Relaxed structures from a DFT study of B substituting for Si at the coincidence interface of tetragonal WSi2(110) with Ta-terminated WC-type TaN(0001)

They can include metastable forms and reference structures, such as a clean host or a free molecule. Learned potentials proposed many of the starting structures, and made any amorphous part.

A periodic cell (BN27Si47Ta36W24), relaxed in r2SCAN with the first 30 atoms held:
135
Lattice="9.0291 0 0 4.4596 7.8509 0 -0.1231 0.2119 24.719" pbc="T T T"
Si 3.441 1.453 0.026
Si 12.507 6.702 0.018
N 5.983 5.327 20.612
N 1.55 2.692 20.703
N 4.555 2.67 20.68
N 7.56 2.696 20.681
N 3.017 5.288 20.718
N 9.033 5.284 20.68
N 4.517 7.924 20.723
N 7.547 7.917 20.694
N 10.522 7.92 20.73
Ta 7.423 4.5 22.035
Ta 6.108 1.781 22.132
Ta 4.52 4.399 22.071
Ta 9.045 6.99 22.148
Ta 6.052 7.072 22.096
Ta 3.102 1.817 22.225
Ta 9.1 1.89 22.154
Ta 10.508 4.349 22.18
Ta 12.052 7.009 22.234
Si 5.632 5.585 24.294
Si 10.167 2.918 24.442
Si 5.564 3.06 24.399
Si 10.132 5.704 24.447
Si 7.736 6.951 24.427
W 5.571 0.404 24.542
Si 7.836 1.638 24.463
W 3.317 4.338 24.533
W 1.064 0.369 24.561
W 7.966 4.25 24.55
Si 6.861 3.442 2.037
Si 2.324 0.805 2.135
Si 6.852 0.825 2.076
W 4.605 2.143 2.089
W 9.114 2.118 2.096
Si 2.33 3.445 2.073
Si 4.588 4.746 2.061
Si 9.096 4.74 2.064
W 6.835 6.047 2.08
W 11.331 6.053 2.1
Si 4.58 7.367 2.136
Si 9.07 7.362 2.076
W 1.224 0.16 4.378
W 5.735 0.163 4.365
Si 3.485 1.478 4.372
Si 7.993 1.48 4.362
Si 5.719 2.777 4.373
Si 10.219 2.774 4.36
W 3.455 4.089 4.358
W 7.969 4.087 4.362
Si 5.718 5.398 4.359
Si 10.219 5.399 4.38
Si 7.941 6.694 4.352
Si 12.45 6.698 4.378
Si 6.853 0.808 6.646
W 4.597 2.113 6.64
W 9.106 2.116 6.649
Si 2.328 3.429 6.625
Si 4.566 4.73 6.627
W 6.824 6.051 6.631
W 11.339 6.05 6.647
Si 2.334 0.804 6.663
Si 6.856 3.432 6.651
Si 9.077 4.731 6.654
Si 4.566 7.366 6.66
Si 9.083 7.358 6.658
W 1.22 0.16 8.934
Si 3.463 1.453 8.927
Si 5.712 2.755 8.926
Si 10.227 2.772 8.949
W 3.443 4.064 8.882
W 7.955 4.093 8.903
Si 5.721 5.407 8.856
Si 10.217 5.379 8.931
Si 12.462 6.704 8.941
W 5.723 0.136 8.968
Si 7.987 1.472 8.984
Si 7.963 6.7 8.969
Si 4.579 4.771 10.94
B 9.067 7.323 10.909
W 4.589 2.04 11.154
W 9.106 2.272 11.161
Si 2.415 3.408 11.244
Si 6.785 3.417 11.235
W 6.778 5.998 11.151
W 11.351 6.013 11.16
Si 2.479 0.624 11.284
Si 6.804 0.7 11.303
Si 9.048 4.924 11.257
Si 4.569 7.46 11.378
Ta 9.073 7.178 13.282
Ta 4.524 4.469 13.435
Ta 2.999 1.865 13.528
Ta 6.074 1.888 13.543
Ta 7.64 4.439 13.524
Ta 10.459 4.445 13.492
Ta 6.054 7.074 13.587
Ta 12.016 7.062 13.598
Ta 9.078 1.683 13.662
N 4.548 2.697 14.944
N 1.522 2.701 15.004
N 7.573 2.7 15.003
N 3.012 5.317 14.954
N 6.048 5.32 14.954
N 9.058 5.311 14.969
N 10.514 7.945 14.968
N 7.54 7.958 14.963
N 4.512 7.872 15.077
Ta 3.049 1.827 16.399
Ta 6.06 1.826 16.4
Ta 9.068 1.812 16.441
Ta 4.535 4.437 16.369
Ta 7.547 4.441 16.382
Ta 10.555 4.438 16.39
Ta 6.028 7.048 16.414
Ta 12.037 7.047 16.428
Ta 9.034 7.064 16.357
N 4.544 2.69 17.828
N 7.556 2.691 17.839
N 3.021 5.308 17.837
N 6.028 5.305 17.815
N 9.047 5.316 17.817
N 7.532 7.929 17.83
N 10.525 7.921 17.837
N 1.545 2.692 17.853
N 4.504 7.92 17.863
Ta 4.526 4.435 19.24
Ta 7.537 4.436 19.238
Ta 3.056 1.813 19.284
Ta 6.062 1.815 19.268
Ta 9.068 1.814 19.292
Ta 10.552 4.435 19.28
Ta 9.033 7.045 19.264
Ta 12.038 7.049 19.301
Ta 6.017 7.056 19.259

A periodic cell (BN27Si47Ta36W24), relaxed in r2SCAN with the first 30 atoms held:
135
Lattice="9.0291 0 0 4.4596 7.8509 0 -0.1231 0.2119 24.719" pbc="T T T"
Si 3.441 1.453 0.026
Si 12.507 6.702 0.018
N 5.983 5.327 20.612
N 1.55 2.692 20.703
N 4.555 2.67 20.68
N 7.56 2.696 20.681
N 3.017 5.288 20.718
N 9.033 5.284 20.68
N 4.517 7.924 20.723
N 7.547 7.917 20.694
N 10.522 7.92 20.73
Ta 7.423 4.5 22.035
Ta 6.108 1.781 22.132
Ta 4.52 4.399 22.071
Ta 9.045 6.99 22.148
Ta 6.052 7.072 22.096
Ta 3.102 1.817 22.225
Ta 9.1 1.89 22.154
Ta 10.508 4.349 22.18
Ta 12.052 7.009 22.234
Si 5.632 5.585 24.294
Si 10.167 2.918 24.442
Si 5.564 3.06 24.399
Si 10.132 5.704 24.447
Si 7.736 6.951 24.427
W 5.571 0.404 24.542
Si 7.836 1.638 24.463
W 3.317 4.338 24.533
W 1.064 0.369 24.561
W 7.966 4.25 24.55
Si 6.859 3.439 2.036
Si 2.321 0.802 2.133
Si 6.85 0.822 2.074
W 4.603 2.139 2.089
W 9.112 2.116 2.096
Si 2.329 3.442 2.073
Si 4.585 4.742 2.06
Si 9.094 4.737 2.064
W 6.832 6.044 2.079
W 11.328 6.051 2.1
Si 4.577 7.364 2.135
Si 9.067 7.359 2.075
W 1.219 0.153 4.377
W 5.731 0.158 4.363
Si 3.481 1.474 4.369
Si 7.991 1.476 4.356
Si 5.714 2.773 4.373
Si 10.217 2.77 4.361
W 3.452 4.084 4.358
W 7.964 4.082 4.361
Si 5.709 5.39 4.354
Si 10.216 5.392 4.377
Si 7.932 6.686 4.355
Si 12.447 6.691 4.376
Si 6.856 0.804 6.632
W 4.586 2.111 6.64
W 9.107 2.113 6.647
Si 2.33 3.425 6.633
W 6.809 6.038 6.632
W 11.336 6.034 6.646
Si 9.077 7.351 6.633
Si 2.325 0.799 6.657
Si 6.848 3.427 6.651
Si 4.561 4.722 6.65
Si 9.072 4.719 6.651
Si 4.559 7.353 6.659
W 1.207 0.149 8.93
W 5.744 0.142 8.901
Si 3.459 1.448 8.923
Si 5.712 2.747 8.927
W 3.461 4.07 8.947
W 7.946 4.077 8.907
Si 10.216 5.375 8.927
Si 7.896 6.661 8.862
Si 12.462 6.691 8.942
Si 7.987 1.466 8.966
Si 10.228 2.771 8.952
Si 5.66 5.361 8.963
B 4.52 4.662 10.913
Si 9.015 7.312 10.941
W 4.584 2.055 11.149
W 9.094 2.239 11.155
W 6.768 5.998 11.153
W 11.373 5.99 11.166
Si 2.297 0.715 11.276
Si 6.891 0.738 11.276
Si 2.483 3.447 11.273
Si 6.682 3.47 11.251
Si 9.04 4.808 11.25
Si 4.557 7.284 11.369
Ta 4.541 4.513 13.272
Ta 3.017 1.868 13.531
Ta 6.079 1.885 13.534
Ta 7.629 4.441 13.53
Ta 10.476 4.443 13.5
Ta 9.071 7.118 13.451
Ta 6.062 7.088 13.592
Ta 12.023 7.079 13.599
Ta 9.084 1.699 13.664
N 4.555 2.699 14.924
N 3.022 5.323 14.933
N 6.053 5.327 14.938
N 1.535 2.708 15.004
N 7.573 2.704 14.998
N 9.064 5.324 14.979
N 7.545 7.959 14.989
N 10.529 7.951 14.996
N 4.517 7.876 15.073
Ta 4.541 4.442 16.339
Ta 3.055 1.833 16.401
Ta 6.064 1.833 16.399
Ta 9.073 1.818 16.441
Ta 7.549 4.445 16.383
Ta 10.563 4.443 16.391
Ta 6.032 7.052 16.416
Ta 9.04 7.067 16.389
Ta 12.044 7.051 16.43
N 4.548 2.697 17.821
N 7.559 2.693 17.839
N 3.027 5.309 17.83
N 6.028 5.306 17.807
N 9.051 5.317 17.824
N 7.534 7.934 17.838
N 10.531 7.926 17.845
N 1.549 2.695 17.854
N 4.508 7.923 17.864
Ta 4.529 4.437 19.233
Ta 7.538 4.437 19.238
Ta 3.058 1.816 19.285
Ta 6.064 1.818 19.268
Ta 9.069 1.816 19.293
Ta 10.554 4.436 19.28
Ta 9.035 7.047 19.272
Ta 6.019 7.057 19.259
Ta 12.041 7.051 19.302

A periodic cell (BN27Si47Ta36W24), relaxed in r2SCAN with the first 30 atoms held:
135
Lattice="9.0291 0 0 4.4596 7.8509 0 -0.1231 0.2119 24.719" pbc="T T T"
Si 3.441 1.453 0.026
Si 12.507 6.702 0.018
N 5.983 5.327 20.612
N 1.55 2.692 20.703
N 4.555 2.67 20.68
N 7.56 2.696 20.681
N 3.017 5.288 20.718
N 9.033 5.284 20.68
N 4.517 7.924 20.723
N 7.547 7.917 20.694
N 10.522 7.92 20.73
Ta 7.423 4.5 22.035
Ta 6.108 1.781 22.132
Ta 4.52 4.399 22.071
Ta 9.045 6.99 22.148
Ta 6.052 7.072 22.096
Ta 3.102 1.817 22.225
Ta 9.1 1.89 22.154
Ta 10.508 4.349 22.18
Ta 12.052 7.009 22.234
Si 5.632 5.585 24.294
Si 10.167 2.918 24.442
Si 5.564 3.06 24.399
Si 10.132 5.704 24.447
Si 7.736 6.951 24.427
W 5.571 0.404 24.542
Si 7.836 1.638 24.463
W 3.317 4.338 24.533
W 1.064 0.369 24.561
W 7.966 4.25 24.55
Si 6.849 3.445 2.031
Si 2.313 0.809 2.129
Si 6.842 0.828 2.069
W 4.595 2.146 2.082
W 9.102 2.121 2.086
Si 2.318 3.447 2.066
Si 4.576 4.748 2.056
Si 9.085 4.744 2.06
W 6.822 6.049 2.066
W 11.318 6.056 2.091
Si 4.566 7.37 2.13
Si 9.058 7.365 2.068
W 5.714 0.17 4.346
Si 7.974 1.487 4.348
Si 10.199 2.781 4.35
W 3.433 4.094 4.342
W 7.945 4.094 4.344
Si 5.69 5.401 4.341
Si 7.918 6.699 4.336
W 1.202 0.163 4.36
Si 3.462 1.485 4.361
Si 5.697 2.783 4.364
Si 10.197 5.402 4.369
Si 12.429 6.704 4.366
Si 2.302 0.82 6.637
Si 6.83 0.82 6.615
W 4.557 2.123 6.626
W 9.073 2.136 6.62
Si 2.295 3.436 6.625
Si 6.821 3.437 6.639
Si 4.529 4.736 6.616
Si 9.047 4.734 6.635
W 6.793 6.05 6.601
W 11.307 6.051 6.622
Si 9.052 7.366 6.619
Si 4.53 7.375 6.654
W 1.151 0.159 8.838
Si 5.669 5.412 8.847
Si 7.859 6.71 8.848
W 5.715 0.165 8.874
Si 3.4 1.456 8.934
Si 7.948 1.488 8.937
Si 5.663 2.765 8.93
W 3.403 4.072 8.886
W 7.907 4.107 8.884
Si 10.185 5.386 8.902
Si 12.437 6.72 8.935
Si 10.194 2.755 8.975
Si 4.539 4.816 10.942
Si 9.022 7.297 10.88
W 6.793 6.073 11.147
W 4.524 2.032 11.185
W 8.943 2.331 11.158
Si 2.351 3.338 11.239
Si 6.708 3.459 11.235
W 11.339 6.013 11.155
Si 6.867 0.732 11.251
Si 9.042 4.85 11.252
Si 4.705 7.623 11.389
B 3.063 0.252 11.933
Ta 4.564 4.466 13.436
Ta 3.04 1.856 13.524
Ta 6.133 1.882 13.532
Ta 7.661 4.424 13.532
Ta 10.502 4.423 13.509
Ta 9.108 7.087 13.453
Ta 6.093 7.086 13.593
Ta 12.064 7.063 13.585
Ta 9.105 1.691 13.66
N 4.574 2.689 14.949
N 1.549 2.702 15.016
N 7.595 2.699 15.01
N 3.041 5.313 14.954
N 6.074 5.316 14.965
N 9.075 5.319 14.984
N 7.559 7.949 15.009
N 10.556 7.946 14.99
N 4.541 7.872 15.076
Ta 3.068 1.826 16.409
Ta 6.079 1.825 16.403
Ta 9.089 1.813 16.444
Ta 4.554 4.435 16.37
Ta 7.563 4.438 16.39
Ta 10.575 4.437 16.398
Ta 6.046 7.047 16.425
Ta 12.059 7.045 16.429
Ta 9.056 7.063 16.39
N 4.559 2.689 17.832
N 7.569 2.689 17.842
N 3.035 5.307 17.84
N 6.04 5.302 17.819
N 9.061 5.313 17.829
N 7.544 7.93 17.845
N 10.542 7.921 17.847
N 1.558 2.691 17.859
N 4.517 7.92 17.866
Ta 4.533 4.434 19.241
Ta 7.544 4.434 19.241
Ta 3.062 1.813 19.288
Ta 6.07 1.815 19.27
Ta 9.074 1.813 19.294
Ta 10.559 4.435 19.283
Ta 9.041 7.045 19.274
Ta 12.045 7.049 19.303
Ta 6.024 7.055 19.263

A periodic cell (BN27Si47Ta36W24), relaxed in r2SCAN with the first 30 atoms held:
135
Lattice="9.0291 0 0 4.4596 7.8509 0 -0.1231 0.2119 24.719" pbc="T T T"
Si 3.441 1.453 0.026
Si 12.507 6.702 0.018
N 5.983 5.327 20.612
N 1.55 2.692 20.703
N 4.555 2.67 20.68
N 7.56 2.696 20.681
N 3.017 5.288 20.718
N 9.033 5.284 20.68
N 4.517 7.924 20.723
N 7.547 7.917 20.694
N 10.522 7.92 20.73
Ta 7.423 4.5 22.035
Ta 6.108 1.781 22.132
Ta 4.52 4.399 22.071
Ta 9.045 6.99 22.148
Ta 6.052 7.072 22.096
Ta 3.102 1.817 22.225
Ta 9.1 1.89 22.154
Ta 10.508 4.349 22.18
Ta 12.052 7.009 22.234
Si 5.632 5.585 24.294
Si 10.167 2.918 24.442
Si 5.564 3.06 24.399
Si 10.132 5.704 24.447
Si 7.736 6.951 24.427
W 5.571 0.404 24.542
Si 7.836 1.638 24.463
W 3.317 4.338 24.533
W 1.064 0.369 24.561
W 7.966 4.25 24.55
Si 6.859 3.449 2.031
Si 2.322 0.813 2.128
Si 6.851 0.832 2.068
W 9.113 2.125 2.085
W 4.605 2.151 2.08
Si 2.328 3.451 2.066
Si 9.095 4.748 2.058
Si 4.586 4.753 2.053
W 6.832 6.054 2.067
W 11.328 6.061 2.092
Si 4.576 7.374 2.13
Si 9.068 7.369 2.07
W 5.733 0.177 4.348
Si 7.99 1.494 4.348
Si 10.216 2.788 4.349
W 3.451 4.103 4.34
W 7.965 4.103 4.343
Si 5.71 5.41 4.34
Si 7.938 6.708 4.338
W 1.221 0.171 4.36
Si 3.481 1.493 4.358
Si 5.717 2.792 4.363
Si 10.216 5.412 4.37
Si 12.447 6.711 4.366
Si 2.33 0.831 6.648
Si 6.858 0.832 6.631
W 4.593 2.137 6.616
W 9.1 2.146 6.62
Si 2.323 3.447 6.607
Si 6.852 3.45 6.633
Si 4.56 4.749 6.612
Si 9.077 4.747 6.636
W 6.819 6.061 6.602
W 11.338 6.068 6.631
Si 4.553 7.384 6.636
Si 9.083 7.382 6.624
W 1.23 0.205 8.836
Si 5.699 5.448 8.841
W 5.747 0.179 8.904
Si 3.445 1.474 8.917
Si 5.714 2.772 8.901
Si 10.219 2.804 8.921
W 3.431 4.085 8.862
W 7.948 4.118 8.884
Si 10.217 5.414 8.923
Si 7.914 6.709 8.856
Si 8.007 1.475 8.993
Si 12.48 6.74 8.96
Si 4.596 4.71 10.885
Si 8.988 7.387 10.947
W 6.725 6.022 11.145
W 4.577 2.071 11.154
W 9.074 2.373 11.174
Si 2.408 3.399 11.232
Si 6.753 3.434 11.23
Si 9.033 4.873 11.249
W 11.383 6.015 11.183
Si 2.038 0.697 11.304
Si 7.004 0.729 11.286
B 4.537 6.421 11.976
Ta 4.508 4.424 13.446
Ta 3.021 1.828 13.537
Ta 6.07 1.856 13.545
Ta 7.633 4.423 13.532
Ta 10.471 4.432 13.505
Ta 9.058 7.072 13.453
Ta 6.057 7.059 13.597
Ta 12.033 7.089 13.585
Ta 9.091 1.715 13.659
N 1.542 2.696 15.008
N 4.552 2.672 14.953
N 7.57 2.689 15.003
N 3.02 5.308 14.953
N 6.041 5.3 14.958
N 9.062 5.311 14.985
N 7.538 7.946 14.998
N 10.526 7.942 14.999
N 4.516 7.86 15.064
Ta 3.052 1.818 16.41
Ta 6.063 1.817 16.408
Ta 9.072 1.807 16.44
Ta 4.537 4.426 16.373
Ta 7.546 4.43 16.39
Ta 10.561 4.43 16.399
Ta 6.03 7.041 16.423
Ta 12.04 7.041 16.432
Ta 9.038 7.053 16.392
N 4.546 2.684 17.833
N 7.559 2.684 17.842
N 3.024 5.303 17.839
N 6.029 5.298 17.817
N 9.049 5.307 17.829
N 7.533 7.925 17.843
N 10.53 7.916 17.848
N 1.546 2.686 17.857
N 4.505 7.915 17.863
Ta 4.527 4.431 19.243
Ta 7.538 4.432 19.242
Ta 3.056 1.811 19.29
Ta 6.064 1.812 19.273
Ta 9.069 1.811 19.294
Ta 10.553 4.432 19.284
Ta 9.034 7.042 19.274
Ta 12.04 7.047 19.304
Ta 6.018 7.053 19.262

A periodic cell (BN27Si47Ta36W24), relaxed in r2SCAN with the first 30 atoms held:
135
Lattice="9.0291 0 0 4.4596 7.8509 0 -0.1231 0.2119 24.719" pbc="T T T"
Si 3.441 1.453 0.026
Si 12.507 6.702 0.018
N 5.983 5.327 20.612
N 1.55 2.692 20.703
N 4.555 2.67 20.68
N 7.56 2.696 20.681
N 3.017 5.288 20.718
N 9.033 5.284 20.68
N 4.517 7.924 20.723
N 7.547 7.917 20.694
N 10.522 7.92 20.73
Ta 7.423 4.5 22.035
Ta 6.108 1.781 22.132
Ta 4.52 4.399 22.071
Ta 9.045 6.99 22.148
Ta 6.052 7.072 22.096
Ta 3.102 1.817 22.225
Ta 9.1 1.89 22.154
Ta 10.508 4.349 22.18
Ta 12.052 7.009 22.234
Si 5.632 5.585 24.294
Si 10.167 2.918 24.442
Si 5.564 3.06 24.399
Si 10.132 5.704 24.447
Si 7.736 6.951 24.427
W 5.571 0.404 24.542
Si 7.836 1.638 24.463
W 3.317 4.338 24.533
W 1.064 0.369 24.561
W 7.966 4.25 24.55
Si 6.859 3.443 2.03
Si 2.323 0.807 2.129
Si 6.853 0.827 2.068
W 4.606 2.144 2.081
W 9.114 2.12 2.086
Si 2.329 3.445 2.067
Si 4.586 4.747 2.052
Si 9.096 4.742 2.059
W 6.833 6.048 2.067
W 11.328 6.056 2.093
Si 4.578 7.369 2.13
Si 9.069 7.364 2.068
W 5.736 0.167 4.349
Si 7.993 1.484 4.347
W 3.453 4.091 4.338
W 7.966 4.09 4.346
Si 5.71 5.397 4.336
Si 7.94 6.696 4.334
W 1.223 0.161 4.364
Si 3.484 1.483 4.361
Si 5.718 2.781 4.365
Si 10.217 2.776 4.354
Si 10.219 5.401 4.369
Si 12.45 6.701 4.368
Si 2.33 0.814 6.642
Si 6.862 0.818 6.625
W 4.587 2.131 6.62
W 9.106 2.122 6.633
Si 2.329 3.434 6.612
Si 6.852 3.43 6.644
Si 4.562 4.732 6.614
Si 9.078 4.728 6.631
W 6.813 6.05 6.593
W 11.344 6.039 6.625
Si 9.088 7.366 6.62
Si 4.557 7.37 6.652
W 5.726 0.144 8.828
Si 5.695 5.402 8.844
Si 7.905 6.678 8.797
W 1.223 0.156 8.911
Si 3.471 1.46 8.915
Si 5.729 2.733 8.939
Si 10.228 2.777 8.914
W 3.444 4.074 8.888
W 7.945 4.104 8.887
Si 10.217 5.388 8.909
Si 12.443 6.742 8.959
Si 7.978 1.475 9.053
Si 4.582 4.781 10.947
Si 8.998 7.298 10.862
W 9.209 2.299 11.143
W 6.775 6.006 11.127
W 4.626 1.999 11.188
Si 2.433 3.41 11.248
Si 6.809 3.364 11.235
W 11.326 6.038 11.183
Si 2.327 0.702 11.264
Si 9.029 4.831 11.251
Si 4.471 7.533 11.377
B 6.109 0.235 11.892
Ta 4.519 4.463 13.439
Ta 2.992 1.862 13.536
Ta 6.096 1.856 13.522
Ta 7.627 4.421 13.535
Ta 10.466 4.439 13.506
Ta 9.032 7.091 13.459
Ta 6.049 7.058 13.585
Ta 12.012 7.102 13.584
Ta 9.087 1.686 13.658
N 1.532 2.7 15.014
N 4.55 2.687 14.951
N 7.577 2.694 15.008
N 3.011 5.316 14.96
N 6.045 5.311 14.957
N 9.062 5.32 14.985
N 7.536 7.949 14.991
N 10.523 7.944 15.004
N 4.511 7.871 15.077
Ta 3.052 1.824 16.408
Ta 6.061 1.826 16.405
Ta 9.07 1.812 16.442
Ta 4.535 4.434 16.369
Ta 7.547 4.437 16.389
Ta 10.559 4.437 16.4
Ta 6.026 7.045 16.419
Ta 12.04 7.045 16.434
Ta 9.034 7.061 16.392
N 4.545 2.689 17.831
N 7.557 2.689 17.843
N 3.022 5.306 17.84
N 6.028 5.302 17.818
N 9.049 5.312 17.829
N 7.53 7.929 17.843
N 10.529 7.921 17.849
N 1.546 2.69 17.858
N 4.505 7.918 17.866
Ta 4.527 4.434 19.242
Ta 7.537 4.434 19.241
Ta 3.056 1.813 19.288
Ta 6.063 1.814 19.271
Ta 9.068 1.813 19.294
Ta 10.553 4.434 19.284
Ta 9.034 7.045 19.274
Ta 12.039 7.049 19.304
Ta 6.017 7.055 19.261

A periodic cell (BN27Si47Ta36W24), relaxed in r2SCAN with the first 30 atoms held:
135
Lattice="9.0291 0 0 4.4596 7.8509 0 -0.1231 0.2119 24.719" pbc="T T T"
Si 3.441 1.453 0.026
Si 12.507 6.702 0.018
N 5.983 5.327 20.612
N 1.55 2.692 20.703
N 4.555 2.67 20.68
N 7.56 2.696 20.681
N 3.017 5.288 20.718
N 9.033 5.284 20.68
N 4.517 7.924 20.723
N 7.547 7.917 20.694
N 10.522 7.92 20.73
Ta 7.423 4.5 22.035
Ta 6.108 1.781 22.132
Ta 4.52 4.399 22.071
Ta 9.045 6.99 22.148
Ta 6.052 7.072 22.096
Ta 3.102 1.817 22.225
Ta 9.1 1.89 22.154
Ta 10.508 4.349 22.18
Ta 12.052 7.009 22.234
Si 5.632 5.585 24.294
Si 10.167 2.918 24.442
Si 5.564 3.06 24.399
Si 10.132 5.704 24.447
Si 7.736 6.951 24.427
W 5.571 0.404 24.542
Si 7.836 1.638 24.463
W 3.317 4.338 24.533
W 1.064 0.369 24.561
W 7.966 4.25 24.55
Si 6.877 3.434 2.032
Si 2.342 0.798 2.13
Si 6.87 0.818 2.068
W 4.623 2.136 2.079
W 9.132 2.111 2.085
Si 2.347 3.437 2.068
Si 4.605 4.739 2.05
Si 9.114 4.733 2.055
W 6.852 6.04 2.067
W 11.347 6.046 2.094
Si 4.596 7.359 2.13
Si 9.087 7.355 2.071
W 5.767 0.15 4.349
Si 8.025 1.466 4.349
Si 10.251 2.76 4.348
W 3.487 4.073 4.34
W 8 4.074 4.343
Si 5.746 5.381 4.34
Si 7.973 6.679 4.338
W 1.257 0.143 4.361
Si 3.518 1.465 4.363
Si 5.751 2.763 4.361
Si 10.251 5.384 4.367
Si 12.484 6.684 4.366
Si 2.38 0.787 6.646
Si 6.909 0.794 6.632
W 4.646 2.098 6.629
W 9.16 2.091 6.618
Si 2.377 3.41 6.604
Si 6.901 3.404 6.629
Si 4.613 4.709 6.615
Si 9.129 4.706 6.64
W 6.863 6.032 6.602
W 11.389 6.029 6.621
Si 4.61 7.345 6.642
Si 9.135 7.341 6.624
W 8.054 4.068 8.823
Si 5.791 5.347 8.849
Si 7.979 6.645 8.849
W 1.284 0.119 8.908
W 5.81 0.129 8.904
Si 3.537 1.43 8.914
Si 10.297 2.748 8.903
W 3.499 4.043 8.863
Si 10.273 5.355 8.904
Si 12.519 6.681 8.919
Si 8.039 1.483 9
Si 5.804 2.749 8.961
Si 4.632 4.728 10.908
Si 9.097 7.267 10.943
W 9.302 2.144 11.127
Si 2.397 0.67 11.225
W 4.663 2.052 11.176
Si 2.474 3.399 11.238
Si 9.049 4.711 11.211
W 6.813 5.907 11.162
W 11.39 5.986 11.164
Si 6.979 0.792 11.318
Si 4.586 7.342 11.348
B 6.125 3.68 11.877
Ta 2.941 1.837 13.517
Ta 6.033 1.907 13.543
Ta 7.571 4.438 13.519
Ta 10.424 4.41 13.497
Ta 4.427 4.474 13.466
Ta 9.04 7.107 13.456
Ta 6.025 7.121 13.577
Ta 11.986 7.055 13.613
Ta 8.98 1.725 13.661
N 1.483 2.695 15.002
N 4.508 2.705 14.953
N 7.508 2.723 15.012
N 2.971 5.326 14.976
N 6.01 5.331 14.951
N 9.027 5.318 14.981
N 10.496 7.948 15.001
N 7.506 7.965 14.991
N 4.484 7.887 15.071
Ta 3.022 1.832 16.404
Ta 6.03 1.833 16.41
Ta 9.041 1.82 16.444
Ta 4.506 4.445 16.377
Ta 10.527 4.44 16.398
Ta 7.517 4.452 16.391
Ta 6 7.055 16.416
Ta 9.009 7.069 16.389
Ta 12.013 7.056 16.438
N 4.525 2.694 17.832
N 7.536 2.695 17.843
N 3.002 5.312 17.843
N 6.009 5.31 17.817
N 9.029 5.318 17.827
N 7.512 7.934 17.84
N 10.508 7.927 17.849
N 1.525 2.694 17.856
N 4.488 7.925 17.866
Ta 4.516 4.437 19.244
Ta 7.526 4.438 19.241
Ta 3.046 1.816 19.288
Ta 6.053 1.817 19.273
Ta 9.058 1.816 19.294
Ta 10.542 4.437 19.284
Ta 9.024 7.047 19.273
Ta 6.007 7.058 19.261
Ta 12.029 7.052 19.306

A periodic cell (BN27Si47Ta36W24), relaxed in r2SCAN with the first 30 atoms held:
135
Lattice="9.0291 0 0 4.4596 7.8509 0 -0.1231 0.2119 24.719" pbc="T T T"
Si 3.441 1.453 0.026
Si 12.507 6.702 0.018
N 5.983 5.327 20.612
N 1.55 2.692 20.703
N 4.555 2.67 20.68
N 7.56 2.696 20.681
N 3.017 5.288 20.718
N 9.033 5.284 20.68
N 4.517 7.924 20.723
N 7.547 7.917 20.694
N 10.522 7.92 20.73
Ta 7.423 4.5 22.035
Ta 6.108 1.781 22.132
Ta 4.52 4.399 22.071
Ta 9.045 6.99 22.148
Ta 6.052 7.072 22.096
Ta 3.102 1.817 22.225
Ta 9.1 1.89 22.154
Ta 10.508 4.349 22.18
Ta 12.052 7.009 22.234
Si 5.632 5.585 24.294
Si 10.167 2.918 24.442
Si 5.564 3.06 24.399
Si 10.132 5.704 24.447
Si 7.736 6.951 24.427
W 5.571 0.404 24.542
Si 7.836 1.638 24.463
W 3.317 4.338 24.533
W 1.064 0.369 24.561
W 7.966 4.25 24.55
Si 6.858 3.444 2.035
Si 2.322 0.807 2.132
Si 6.85 0.826 2.072
W 4.604 2.144 2.085
W 9.113 2.12 2.091
Si 2.331 3.447 2.075
Si 4.586 4.747 2.06
Si 9.094 4.743 2.061
W 6.831 6.048 2.075
W 11.328 6.056 2.096
Si 4.577 7.368 2.134
Si 9.067 7.363 2.075
W 1.221 0.161 4.371
W 5.73 0.165 4.355
Si 3.481 1.483 4.366
Si 7.989 1.484 4.35
Si 5.713 2.784 4.372
Si 10.217 2.779 4.352
W 3.454 4.094 4.353
W 7.964 4.092 4.354
Si 5.708 5.398 4.36
Si 10.216 5.401 4.373
Si 7.933 6.694 4.354
Si 12.448 6.697 4.375
Si 6.855 0.817 6.626
W 4.589 2.119 6.627
W 9.104 2.125 6.63
Si 2.33 3.438 6.608
Si 6.844 3.439 6.645
Si 9.069 4.731 6.642
W 6.8 6.045 6.646
W 11.334 6.052 6.633
Si 4.559 7.364 6.65
Si 9.076 7.363 6.63
Si 2.324 0.809 6.65
Si 4.586 4.749 6.696
Si 7.882 6.669 8.85
W 1.212 0.141 8.912
W 5.758 0.166 8.892
Si 3.464 1.453 8.903
Si 7.99 1.48 8.942
Si 5.701 2.827 8.905
Si 10.225 2.784 8.918
W 3.416 4.061 8.865
W 7.925 4.107 8.894
Si 10.207 5.399 8.908
B 5.853 5.505 8.887
Si 12.513 6.668 8.914
Si 4.644 4.818 10.803
Si 9.029 7.336 10.925
W 4.588 2.075 11.139
W 9.112 2.258 11.136
W 6.791 6.022 11.11
Si 2.442 3.436 11.238
Si 6.773 3.441 11.228
Si 9.047 4.829 11.237
W 11.366 6.015 11.15
Si 2.325 0.726 11.256
Si 6.89 0.756 11.259
Si 4.561 7.407 11.375
Ta 4.526 4.476 13.39
Ta 9.069 7.107 13.449
Ta 3.017 1.86 13.53
Ta 6.071 1.879 13.535
Ta 7.632 4.435 13.525
Ta 10.471 4.44 13.497
Ta 6.063 7.073 13.582
Ta 12.018 7.063 13.599
Ta 9.083 1.685 13.651
N 4.552 2.693 14.935
N 3.018 5.313 14.947
N 6.051 5.317 14.949
N 1.529 2.697 15
N 7.574 2.695 14.997
N 9.063 5.318 14.976
N 10.528 7.943 14.995
N 7.541 7.952 14.984
N 4.516 7.87 15.069
Ta 3.051 1.825 16.403
Ta 6.064 1.826 16.402
Ta 9.071 1.812 16.438
Ta 4.539 4.436 16.358
Ta 7.548 4.438 16.384
Ta 10.56 4.435 16.393
Ta 6.03 7.046 16.416
Ta 12.043 7.045 16.432
Ta 9.039 7.061 16.388
N 4.547 2.69 17.825
N 7.558 2.689 17.838
N 3.025 5.305 17.835
N 6.029 5.302 17.812
N 9.05 5.312 17.824
N 7.532 7.929 17.838
N 10.53 7.921 17.846
N 1.547 2.69 17.853
N 4.507 7.92 17.862
Ta 4.528 4.434 19.238
Ta 7.538 4.434 19.239
Ta 3.057 1.813 19.286
Ta 6.064 1.815 19.27
Ta 9.069 1.813 19.292
Ta 10.553 4.434 19.281
Ta 9.035 7.045 19.272
Ta 12.04 7.049 19.303
Ta 6.018 7.055 19.26
